Relaxed structures from a DFT study of interstitial C near the interface of SiO2 on the polar faces of 4H-SiC

They can include metastable forms and reference structures, such as a clean host or a free molecule. Learned potentials proposed many of the starting structures, and made any amorphous part.

A periodic cell (C92H8O63Si120), relaxed in HSE06:
283
Lattice="11.0972 0 0 -0.4268 11.089 0 -0.8096 0.6209 25.9901" pbc="T T T"
C 4.062 4.633 0.513
C 3.17 7.623 0.637
C 7.968 1.047 0.745
C 4.939 1.633 0.659
C 0.972 5.3 0.735
C 6.158 6.862 0.713
C 8.275 9.031 0.713
C 10.854 0.113 0.782
C 1.89 2.381 0.774
C 10.017 3.052 0.807
C 7.036 3.89 0.791
C 9.187 6.067 0.817
C 0.185 8.289 0.817
C 5.309 9.816 0.793
C 2.321 10.561 0.773
Si 3.632 2.897 1.243
Si 2.755 5.851 1.181
Si 5.739 5.129 1.302
Si 4.879 8.085 1.341
Si 7.037 10.327 1.283
Si 1.463 0.662 1.392
Si 6.601 2.176 1.362
Si 0.61 3.579 1.399
Si 8.741 4.32 1.404
Si -0.223 6.584 1.448
Si 7.856 7.321 1.357
Si 1.898 8.818 1.352
Si 9.983 9.5 1.387
Si 4.039 11.043 1.371
Si 9.637 1.365 1.512
C 2.755 5.842 3.134
C 6.599 2.152 3.247
C 3.625 2.899 3.17
C 5.732 5.111 3.203
C 7.88 7.318 3.24
C 4.882 8.071 3.224
C 1.91 8.804 3.239
C 7.039 10.313 3.202
C 4.04 11.036 3.248
C 1.472 0.669 3.27
C 9.606 1.389 3.345
C 0.623 3.609 3.275
C 8.739 4.357 3.275
C -0.218 6.57 3.299
C 10.002 9.521 3.268
Si 5.314 3.387 3.849
Si 2.345 4.125 3.829
Si 4.453 6.34 3.829
Si 6.597 8.571 3.84
Si 6.176 0.431 3.868
Si 3.19 1.179 3.859
Si 0.214 1.896 3.929
Si 8.303 2.634 3.9
Si 10.449 4.843 3.901
Si 7.441 5.594 3.862
Si 1.501 7.071 3.856
Si 9.585 7.803 3.893
Si 3.612 9.307 3.867
Si 0.623 10.026 3.882
Si 8.73 10.753 3.907
C 5.318 3.381 5.749
C 2.345 4.123 5.74
C 4.461 6.34 5.733
C 6.598 8.564 5.74
C 6.176 0.422 5.759
C 3.191 1.173 5.758
C 0.206 1.898 5.801
C 8.302 2.634 5.78
C 10.446 4.848 5.78
C 7.447 5.595 5.754
C 1.496 7.072 5.751
C 9.59 7.807 5.773
C 3.614 9.305 5.758
C 0.628 10.029 5.772
C 8.73 10.76 5.786
Si 1.489 0.668 6.399
Si 9.585 1.402 6.397
Si 6.591 2.143 6.387
Si 3.618 2.891 6.385
Si 0.64 3.627 6.392
Si 8.732 4.361 6.383
Si 5.738 5.108 6.368
Si 2.767 5.843 6.38
Si -0.215 6.577 6.377
Si 7.873 7.325 6.368
Si 4.891 8.067 6.366
Si 1.914 8.798 6.384
Si 10.018 9.533 6.393
Si 7.021 10.28 6.393
Si 4.043 11.028 6.387
C 7.875 7.329 8.249
C 1.489 0.671 8.283
C 9.585 1.404 8.273
C 6.59 2.137 8.274
C 3.619 2.884 8.279
C 0.641 3.627 8.273
C 8.736 4.359 8.261
C 5.738 5.107 8.257
C 2.764 5.843 8.272
C -0.213 6.58 8.255
C 4.892 8.067 8.257
C 1.914 8.798 8.27
C 10.021 9.539 8.27
C 7.02 10.284 8.279
C 4.043 11.024 8.281
Si 7.88 0.92 8.915
Si 4.89 1.654 8.939
Si 1.917 2.4 8.919
Si 10.031 3.124 8.889
Si 7.017 3.863 8.87
Si 4.034 4.606 8.904
Si 1.059 5.347 8.909
Si 9.167 6.098 8.854
Si 6.167 6.837 8.877
Si 3.194 7.567 8.905
Si 0.205 8.303 8.89
Si 8.306 9.055 8.885
Si 5.315 9.787 8.913
Si 2.34 10.524 8.906
Si -0.652 11.268 8.896
C 7.01 3.856 10.743
C 9.163 6.095 10.719
C 7.885 0.922 10.816
C 1.918 2.406 10.815
C 10.035 3.118 10.774
C 4.03 4.605 10.803
C 1.059 5.343 10.808
C 6.167 6.839 10.768
C 3.198 7.568 10.807
C 0.203 8.297 10.772
C 8.307 9.064 10.771
C 5.315 9.786 10.814
C 2.339 10.524 10.789
C -0.65 11.271 10.774
C 4.89 1.651 10.865
Si 8.729 4.356 11.289
Si 5.75 5.099 11.345
Si 7.889 7.328 11.334
Si 1.484 0.673 11.393
Si 9.602 1.403 11.441
Si 2.764 5.847 11.439
Si -0.241 6.567 11.39
Si 1.905 8.802 11.404
Si 10.029 9.544 11.376
Si 7.023 10.286 11.427
Si 6.615 2.152 11.463
Si 3.607 2.897 11.493
Si 0.624 3.621 11.456
Si 4.9 8.067 11.45
Si 4.028 10.997 11.473
C 8.716 4.349 13.106
C 1.49 0.674 13.243
C 5.76 5.099 13.223
C 7.897 7.34 13.227
C 10.031 9.54 13.241
C 2.779 5.861 13.34
C -0.26 6.543 13.268
C 1.889 8.8 13.275
C 7.019 10.287 13.314
C 9.616 1.385 13.357
C 6.632 2.152 13.386
C 0.599 3.617 13.366
C 4.914 8.062 13.388
C 4.022 10.974 13.393
C 3.606 2.919 13.453
Si 7.501 5.589 13.546
Si 9.618 7.809 13.824
Si 8.391 2.702 13.941
Si 4.521 6.317 13.909
Si 1.428 7.084 13.875
Si 6.645 8.558 13.942
Si 0.628 10.046 13.866
Si 8.746 10.744 13.903
Si 6.161 0.42 13.97
Si 3.167 1.141 13.951
Si 0.234 1.868 13.971
Si 5.371 3.407 13.952
Si 2.262 4.186 14.021
Si 10.329 4.824 13.953
Si 3.553 9.219 14.029
H 1.263 7.146 15.321
O 9.523 7.916 15.449
O 4.789 6.164 15.527
O 0.678 10.197 15.508
O 8.742 10.482 15.532
O 6.048 0.43 15.582
O 2.958 1.007 15.575
O 0.448 1.636 15.614
C 8.952 3.296 15.593
O 5.564 3.661 15.566
O 1.993 4.474 15.63
O 6.983 8.548 15.563
O 3.332 8.923 15.644
C 9.717 4.388 15.681
Si 8.479 8.98 16.108
Si 1.528 0.532 16.202
Si 5.19 4.926 16.506
H 10.019 4.848 16.619
H 10.261 1.802 17.031
Si 2.392 5.119 17.07
O 2.422 6.733 17.058
Si 3.058 8.227 17.104
Si 6.142 0.714 17.161
O 7.316 1.752 17.434
O 3.873 4.552 17.361
O 4.779 1.401 17.73
O 6.247 5.301 17.656
O 8.726 8.907 17.674
O 4.5 8.137 17.81
O 5.994 10.357 17.844
O 1.218 11.478 17.801
O 9.964 1.51 17.904
O 2.062 9.082 18.048
O 1.505 4.584 18.309
Si 8.569 2.154 18.358
O 8.68 3.764 18.572
Si 5.537 9.034 18.65
O 8.916 6.464 18.744
Si 8.364 7.974 18.939
Si 1.465 10.309 18.923
Si 4.508 2.193 19.122
O 6.755 8.058 19.052
Si 5.837 5.019 19.241
O 2.953 2.594 19.283
O 5.447 3.461 19.36
Si 8.646 5.06 19.524
Si 1.858 3.712 19.643
O 0.057 10.01 19.643
H 4.771 5.898 19.713
O 8.197 1.443 19.78
O 4.833 9.53 20.001
O 7.161 5.221 20.15
O 2.496 10.648 20.147
O 0.489 3.037 20.175
O 4.944 1.152 20.27
O 9.027 8.607 20.253
O 9.733 4.863 20.698
Si 4.043 10.757 20.665
Si 10.084 9.688 20.809
O 2.421 4.653 20.867
Si 8.679 1.159 21.275
Si -0.54 3.605 21.302
O 9.258 10.973 21.329
O 9.539 2.453 21.756
O 1.057 6.691 21.765
O -0.239 9.002 22.058
O 7.351 0.927 22.203
Si 1.651 5.236 22.174
O 4.51 10.686 22.216
O 0.41 4.213 22.49
Si 0.2 7.632 22.761
Si 5.625 11.525 23.058
O 9.979 6.792 23.228
O 2.538 5.485 23.507
O 5.229 1.565 23.843
O 1.152 7.923 24.045
O 8.836 4.463 24.133
O 4.13 3.699 24.246
O 9.766 2.036 24.348
O 5.076 5.996 24.326
O 3.937 8.187 24.288
O 6.68 8.246 24.306
O 6.164 10.648 24.293
O 2.632 1.585 24.387
O 2.385 10.119 24.354
O 8.712 10.381 24.363
O 0.003 11.249 24.357
Si 9.597 5.877 24.494
Si 3.682 5.172 24.613
Si 4.088 2.201 24.762
Si 5.319 7.516 24.836
Si 2.442 8.564 24.776
Si 7.314 9.677 24.847
Si 1.503 11.325 24.921
Si 9.635 11.631 24.909
Si 8.801 3.123 25.072
O -0.093 5.668 25.315
O 7.452 2.144 25.361
O 8.56 6.763 25.377
H 0.998 3.012 25.67
H 6.258 4.499 25.687
H -0.645 8.864 25.713
H 4.472 10.448 25.691

A periodic cell (C183H16O126Si240, charge +2), relaxed in HSE06:
565
Lattice="10.6704 11.089 0 -11.524 11.089 0 -0.8096 0.6209 25.9901" pbc="T T T"
C 4.066 4.634 0.516
C 3.632 15.725 0.509
C -7.928 7.625 0.64
C 3.172 7.627 0.643
C -6.567 12.72 0.641
C 0.972 5.303 0.734
C -4.941 6.864 0.708
C 6.159 6.864 0.721
C -2.826 9.045 0.693
C 8.277 9.032 0.719
C 7.54 12.136 0.747
C 4.511 12.725 0.665
C 0.544 16.391 0.741
C 1.896 2.381 0.769
C -1.079 3.054 0.802
C -1.913 6.073 0.814
C 0.185 8.294 0.816
C -5.78 9.818 0.778
C 5.309 9.818 0.799
C -8.769 10.564 0.768
C 2.322 10.565 0.776
C -0.667 11.21 0.777
C 10.43 11.204 0.781
C -3.553 12.14 0.753
C 1.463 13.474 0.78
C -1.505 14.144 0.809
C -4.485 14.983 0.801
C 6.608 14.981 0.789
C -2.337 17.159 0.829
C -0.24 19.38 0.822
Si 2.756 5.852 1.18
Si -7.883 13.982 1.231
Si 3.203 13.99 1.245
Si 2.326 16.941 1.183
Si -3.243 7.331 1.346
Si -6.218 8.088 1.335
Si 4.879 8.087 1.347
Si -4.057 10.332 1.284
Si 7.037 10.327 1.285
Si -5.784 16.22 1.309
Si 5.31 16.22 1.297
Si 0.613 3.58 1.392
Si -2.358 4.323 1.398
Si -0.225 6.588 1.444
Si 1.897 8.822 1.354
Si -1.116 9.507 1.379
Si -7.051 11.046 1.361
Si 4.038 11.045 1.375
Si -10.057 11.751 1.389
Si 1.036 11.755 1.395
Si -4.919 13.268 1.368
Si 6.174 13.267 1.363
Si 0.183 14.671 1.405
Si -2.782 15.411 1.412
Si -3.668 18.412 1.366
Si 1.473 19.911 1.354
Si -1.539 20.591 1.39
Si -1.885 12.458 1.516
Si 9.21 12.456 1.509
Si -0.65 17.675 1.455
C 2.755 5.842 3.134
C 2.324 16.932 3.138
C -3.221 7.324 3.233
C -6.218 8.075 3.221
C 4.881 8.072 3.233
C 1.907 8.806 3.242
C -4.061 10.316 3.204
C 7.036 10.311 3.205
C -7.055 11.037 3.245
C 6.169 13.241 3.248
C -7.895 13.984 3.166
C 3.194 13.99 3.175
C -5.792 16.201 3.212
C 5.301 16.202 3.2
C 1.481 19.895 3.244
C 0.624 3.608 3.27
C -2.36 4.359 3.27
C -0.22 6.573 3.297
C -1.099 9.525 3.265
C 4.037 11.037 3.253
C -10.051 11.757 3.269
C 1.043 11.759 3.276
C 9.178 12.477 3.343
C -4.925 13.243 3.256
C 0.193 14.699 3.284
C -2.786 15.446 3.287
C -0.647 17.66 3.31
C -3.646 18.407 3.251
C -1.522 20.61 3.273
C -1.919 12.48 3.352
Si 2.346 4.123 3.821
Si 4.451 6.339 3.832
Si -4.504 8.574 3.836
Si 6.595 8.571 3.846
Si 4.884 14.478 3.846
Si 1.914 15.215 3.833
Si 4.022 17.432 3.824
Si 0.214 1.895 3.923
Si -0.65 4.844 3.892
Si -3.659 5.598 3.851
Si 1.499 7.072 3.852
Si -1.516 7.806 3.887
Si -7.488 9.309 3.867
Si 3.608 9.308 3.869
Si 0.619 10.026 3.882
Si -2.369 10.754 3.909
Si 8.728 10.751 3.904
Si -5.35 11.521 3.871
Si 5.746 11.519 3.866
Si -8.334 12.267 3.856
Si 2.76 12.269 3.861
Si -0.215 12.986 3.936
Si -3.223 13.723 3.908
Si 7.874 13.724 3.893
Si -6.211 14.476 3.852
Si -1.078 15.934 3.911
Si -4.084 16.684 3.87
Si 1.071 18.162 3.862
Si -1.941 18.893 3.9
Si 0.194 21.116 3.885
C 2.346 4.122 5.735
C -3.656 5.598 5.745
C 4.458 6.338 5.742
C 1.495 7.072 5.749
C -4.507 8.568 5.738
C 4.885 14.471 5.747
C 4.025 17.433 5.731
C 0.203 1.896 5.798
C -0.653 4.848 5.771
C -1.513 7.808 5.771
C 6.595 8.561 5.751
C -7.489 9.306 5.765
C 3.608 9.303 5.764
C 0.621 10.028 5.778
C -2.372 10.76 5.795
C 8.725 10.754 5.785
C -5.352 11.511 5.769
C 5.744 11.505 5.758
C -8.338 12.26 5.762
C 2.758 12.262 5.765
C -0.227 12.987 5.814
C -3.226 13.723 5.795
C 7.87 13.721 5.773
C -6.209 14.469 5.758
C 1.911 15.213 5.751
C -1.083 15.937 5.795
C -4.08 16.682 5.769
C 1.062 18.161 5.763
C -1.939 18.895 5.786
C 0.196 21.118 5.78
Si 0.642 3.627 6.375
Si -2.37 4.362 6.367
Si 2.763 5.841 6.377
Si -0.216 6.577 6.364
Si -3.233 7.328 6.357
Si -6.212 8.067 6.368
Si 4.885 8.066 6.368
Si 1.908 8.796 6.384
Si -1.087 9.53 6.397
Si -4.082 10.278 6.398
Si 7.016 10.278 6.393
Si -7.059 11.027 6.392
Si 4.038 11.025 6.386
Si -10.041 11.757 6.401
Si 1.057 11.754 6.401
Si -1.943 12.489 6.405
Si 9.153 12.484 6.382
Si -4.937 13.231 6.395
Si 6.159 13.227 6.373
Si -7.911 13.978 6.385
Si 3.187 13.981 6.386
Si 0.208 14.715 6.401
Si -2.796 15.449 6.394
Si -5.79 16.193 6.375
Si 5.303 16.201 6.356
Si 2.336 16.933 6.385
Si -0.648 17.666 6.389
Si -3.653 18.412 6.378
Si 1.481 19.887 6.39
Si -1.511 20.622 6.399
C -2.367 4.357 8.248
C -0.213 6.58 8.242
C -3.237 7.333 8.236
C 5.299 16.201 8.242
C 0.645 3.626 8.256
C 2.757 5.839 8.277
C -6.211 8.065 8.266
C 4.885 8.064 8.266
C -9.192 8.796 8.284
C 1.907 8.795 8.278
C -1.087 9.533 8.284
C -4.084 10.279 8.293
C 7.014 10.28 8.287
C -7.061 11.023 8.294
C 4.035 11.02 8.286
C -10.044 11.759 8.294
C 1.055 11.755 8.293
C -1.945 12.49 8.294
C 9.15 12.479 8.256
C -4.939 13.224 8.293
C 6.154 13.215 8.257
C -7.91 13.969 8.289
C 3.187 13.973 8.286
C 0.205 14.713 8.295
C -2.794 15.445 8.284
C -5.79 16.19 8.276
C 2.332 16.93 8.285
C -0.65 17.665 8.279
C -3.653 18.412 8.27
C -1.51 20.624 8.286
Si -1.058 3.105 8.841
Si -1.936 6.114 8.818
Si 6.565 14.947 8.828
Si 1.048 5.344 8.901
Si -4.934 6.831 8.883
Si -7.907 7.566 8.912
Si 3.186 7.563 8.905
Si 0.197 8.296 8.892
Si -2.802 9.043 8.899
Si -5.79 9.782 8.92
Si 5.308 9.786 8.913
Si -8.766 10.523 8.913
Si 2.334 10.519 8.907
Si -11.761 11.268 8.902
Si -0.659 11.26 8.902
Si -3.652 12 8.924
Si 7.448 12.01 8.908
Si -6.641 12.74 8.947
Si 4.458 12.74 8.932
Si -9.615 13.488 8.92
Si 1.487 13.483 8.918
Si -1.503 14.21 8.903
Si -4.51 14.947 8.886
Si -7.5 15.691 8.904
Si 3.609 15.696 8.912
Si 0.63 16.436 8.917
Si -2.364 17.178 8.875
Si -5.365 17.924 8.88
Si -0.229 19.39 8.904
Si -3.225 20.142 8.892
C -1.046 3.089 10.702
C -1.938 6.117 10.668
C 6.556 14.935 10.68
C 1.044 5.337 10.812
C -4.934 6.828 10.783
C -7.904 7.567 10.819
C 3.188 7.562 10.813
C 0.193 8.286 10.784
C -2.804 9.04 10.798
C -5.791 9.781 10.828
C 5.307 9.785 10.821
C -8.771 10.523 10.802
C 2.33 10.518 10.801
C -11.766 11.273 10.796
C -0.659 11.262 10.793
C -3.649 12 10.837
C 7.451 12.014 10.819
C -9.616 13.495 10.83
C 1.488 13.486 10.823
C -1.5 14.202 10.814
C -4.512 14.94 10.779
C -7.509 15.689 10.813
C 3.613 15.694 10.821
C 0.63 16.432 10.827
C -2.373 17.172 10.767
C -5.368 17.924 10.779
C -0.236 19.381 10.797
C -3.227 20.151 10.79
C -6.641 12.739 10.887
C 4.456 12.736 10.863
Si -2.366 4.35 11.084
Si -2.798 15.434 11.331
Si -5.797 16.185 11.332
Si -3.652 18.424 11.334
Si -1.512 1.425 11.446
Si 0.598 3.616 11.447
Si -5.323 5.09 11.382
Si 2.745 5.843 11.441
Si -0.265 6.554 11.388
Si -3.218 7.291 11.383
Si 4.885 8.069 11.449
Si -9.197 8.8 11.413
Si 1.892 8.793 11.404
Si -1.084 9.526 11.382
Si -4.084 10.265 11.441
Si 7.012 10.294 11.432
Si -10.055 11.762 11.401
Si 1.052 11.754 11.393
Si -1.935 12.476 11.44
Si 6.18 13.256 11.443
Si 0.208 14.707 11.443
Si 2.348 16.934 11.446
Si -0.667 17.654 11.41
Si -1.507 20.637 11.391
Si -6.197 8.056 11.461
Si -7.079 10.99 11.481
Si 4.022 11 11.472
Si -4.918 13.228 11.477
Si -7.931 13.983 11.504
Si 3.184 13.986 11.487
C -2.359 4.331 12.808
C -2.82 15.437 13.23
C -5.788 16.186 13.23
C -5.277 5.078 13.262
C 2.756 5.858 13.347
C -0.293 6.518 13.291
C -3.202 7.258 13.281
C -9.217 8.8 13.287
C 1.873 8.789 13.279
C -1.078 9.527 13.255
C -4.085 10.264 13.335
C 7.008 10.298 13.323
C -10.054 11.763 13.256
C 1.055 11.753 13.269
C -0.691 17.63 13.312
C -3.649 18.422 13.256
C -1.515 20.642 13.262
C -1.518 1.447 13.421
C 0.557 3.616 13.395
C -6.182 8.052 13.405
C 4.898 8.065 13.393
C -7.089 10.97 13.404
C 4.016 10.981 13.402
C -1.922 12.469 13.383
C -4.898 13.231 13.424
C 6.196 13.269 13.375
C 0.189 14.702 13.365
C 2.368 16.948 13.35
C -7.939 14.011 13.478
C 3.171 14.001 13.456
Si -4.08 16.692 13.498
Si -0.907 4.78 13.838
Si -3.458 5.425 13.786
Si -1.509 7.789 13.845
Si -1.92 18.912 13.849
Si -2.741 2.876 13.867
Si -6.533 6.295 13.918
Si 4.489 6.327 13.911
Si 1.4 7.069 13.888
Si -10.482 10.046 13.879
Si 0.613 10.019 13.864
Si -2.364 10.717 13.913
Si 8.723 10.778 13.926
Si -0.198 12.953 13.896
Si -1.154 15.915 13.935
Si 1.022 18.174 13.893
Si 0.217 1.868 13.983
Si 2.222 4.195 14.04
Si -4.439 8.508 13.96
Si 6.62 8.577 13.954
Si -7.546 9.21 14.035
Si 3.539 9.222 14.025
Si -5.38 11.482 13.984
Si 5.736 11.537 13.969
Si -8.377 12.227 13.961
Si 2.743 12.236 13.952
Si -3.156 13.754 14.008
Si -6.174 14.491 13.969
Si 4.934 14.505 13.957
Si 1.863 15.28 14.018
C -2.378 4.397 15.127
H 1.252 7.155 15.335
H 0.845 18.237 15.337
O -6.303 6.156 15.545
O 4.765 6.171 15.526
O -1.563 7.931 15.476
O -10.449 10.206 15.52
O 0.673 10.173 15.519
O -2.036 19.009 15.473
O 0.411 1.655 15.64
O 1.926 4.505 15.643
O -4.112 8.557 15.59
O 6.963 8.565 15.574
O 3.308 8.945 15.641
O -2.347 10.496 15.552
O 8.721 10.503 15.552
O -5.493 11.53 15.601
O 5.617 11.558 15.584
O -8.598 12.102 15.582
O 2.502 12.12 15.591
O 5.082 14.715 15.587
O -5.924 14.781 15.574
O 1.574 15.558 15.63
O -7.782 8.943 15.651
O -0.012 12.68 15.675
C -2.344 14.244 15.728
C -1.54 15.325 15.674
Si -2.617 8.984 16.128
Si -3.069 20.092 16.127
H -2.394 4.436 16.213
Si 1.156 11.532 16.245
Si -10.023 11.626 16.215
H -0.826 12.871 16.274
H -0.908 15.51 16.536
Si -6.371 16.027 16.514
Si 4.757 15.999 16.517
O -2.115 13.35 16.808
H -0.733 1.791 17.073
Si 2.356 5.132 17.082
O 2.436 6.748 17.08
Si -8.051 8.245 17.107
Si 3.071 8.24 17.102
Si 1.972 16.228 17.066
O 1.986 17.838 17.059
Si -5.53 11.812 17.177
Si 5.76 11.866 17.153
O 6.987 12.888 17.348
O -7.693 15.615 17.334
O 3.44 15.659 17.39
O -4.469 12.972 17.515
O -4.843 5.269 17.66
O -2.369 8.952 17.697
O -6.91 12.473 17.71
O 4.415 12.568 17.741
O -5.331 16.417 17.675
O -2.817 20.042 17.692
O -6.601 8.151 17.795
O 4.527 8.189 17.775
O -9.917 11.486 17.811
O 1.16 11.467 17.84
O -1.11 1.551 17.927
O -5.153 10.408 17.884
O 6.021 10.429 17.862
O -9.045 9.097 18.055
O 2.085 9.11 18.05
Si -3.104 13.429 18.182
O 1.477 4.609 18.328
O 1.045 15.682 18.271
Si 8.161 13.249 18.4
O -2.4 3.779 18.544
Si 5.526 9.1 18.645
O -2.949 14.975 18.552
O -2.199 6.478 18.699
Si -5.586 9.045 18.657
O -2.66 17.625 18.786
Si -2.745 7.983 18.938
Si -9.657 10.318 18.932
O -4.353 8.085 19.039
Si 1.455 10.282 18.967
Si -3.191 19.142 18.976
O 6.728 8.124 19.081
Si -7.089 13.286 19.114
Si 4.065 13.32 19.14
O 2.493 13.694 19.24
Si -5.261 5.045 19.254
O -8.63 13.691 19.312
O -6.129 14.551 19.339
Si -5.762 16.12 19.256
O 4.985 14.589 19.425
Si -2.443 5.083 19.503
O -2.889 12.486 19.475
O 0.029 9.961 19.625
Si 1.406 14.819 19.613
Si -2.953 16.24 19.567
Si 1.815 3.735 19.667
H -6.307 5.958 19.704
H -6.845 16.984 19.714
O -0.39 21.102 19.654
O 7.747 12.528 19.786
O -6.31 9.51 20.005
O 4.772 9.575 19.97
O -3.923 5.232 20.14
O 0.006 14.156 20.099
O 0.448 3.055 20.19
O -8.628 10.67 20.151
O 2.447 10.66 20.197
O -6.584 12.23 20.216
O -4.445 16.345 20.176
O -2.087 8.573 20.274
O 4.455 12.269 20.288
O -2.537 19.765 20.291
O -1.36 4.906 20.678
Si -7.08 10.76 20.654
Si 4.007 10.782 20.692
O -1.841 15.978 20.691
Si -1.021 9.648 20.818
O 1.966 15.745 20.838
Si -1.443 20.811 20.844
O 2.399 4.663 20.883
Si -2.794 12.245 21.108
Si -0.569 3.644 21.318
O -1.832 10.963 21.287
Si 8.238 12.271 21.298
Si -0.997 14.717 21.262
O 9.284 11.031 21.355
O -1.618 2.512 21.75
O -2.034 13.559 21.669
O 1.057 6.705 21.778
O 0.611 17.777 21.762
O -4.206 12.035 21.921
O -0.239 9.005 22.071
O -0.673 20.097 22.075
Si 1.64 5.25 22.196
O -6.595 10.717 22.193
O 4.507 10.687 22.225
O 6.908 12.019 22.203
Si 1.211 16.325 22.162
O -0.035 15.29 22.447
O 0.385 4.237 22.504
Si 0.198 7.635 22.784
Si -0.237 18.718 22.771
Si -5.432 11.575 22.948
Si 5.621 11.524 23.075
O -1.125 6.797 23.231
O -1.555 17.877 23.231
O 2.53 5.489 23.523
O 2.103 16.548 23.49
O -6.235 12.707 23.763
O 4.801 12.653 23.853
O -2.267 4.465 24.13
O 1.15 7.931 24.061
O -2.69 15.552 24.132
O 0.721 18.991 24.05
O -4.829 10.716 24.16
O -7.391 14.794 24.236
O 3.717 14.793 24.248
O -1.343 2.034 24.337
O -6.029 6.005 24.316
O -7.17 8.188 24.284
O 3.94 8.193 24.293
O -4.442 8.28 24.299
O -8.731 10.105 24.342
O 6.172 10.646 24.299
O 0.015 11.276 24.347
O -1.78 13.121 24.324
O -6.447 17.089 24.329
O -4.841 19.335 24.311
O 2.388 10.125 24.357
O -2.339 10.359 24.363
O -11.085 11.28 24.352
O -8.837 12.648 24.361
O 2.21 12.683 24.389
O -2.803 21.467 24.366
Si -1.51 5.88 24.497
Si -1.934 16.967 24.504
Si -7.838 16.263 24.621
Si 3.252 16.263 24.607
Si -7.389 13.288 24.727
Si -5.786 7.524 24.833
Si 5.321 7.519 24.843
Si -8.664 8.558 24.78
Si 2.446 8.572 24.786
Si -3.771 9.701 24.817
Si 3.663 13.298 24.772
Si 7.322 9.674 24.854
Si -9.582 11.329 24.913
Si 1.51 11.334 24.924
Si -1.452 11.637 24.902
Si 9.639 11.635 24.909
Si -2.301 3.124 25.07
Si -2.724 14.213 25.075
O -0.101 5.673 25.315
O -0.526 16.755 25.321
O -2.551 6.768 25.371
O -4.076 13.241 25.37
O 7.022 13.233 25.362
O -2.969 17.852 25.387
H 1.002 3.008 25.664
H -0.644 8.87 25.712
H 4.469 10.447 25.696
H -6.614 10.45 25.674
H 0.567 14.105 25.676
H -5.263 15.592 25.697
H 5.827 15.586 25.685
H -1.072 19.951 25.718
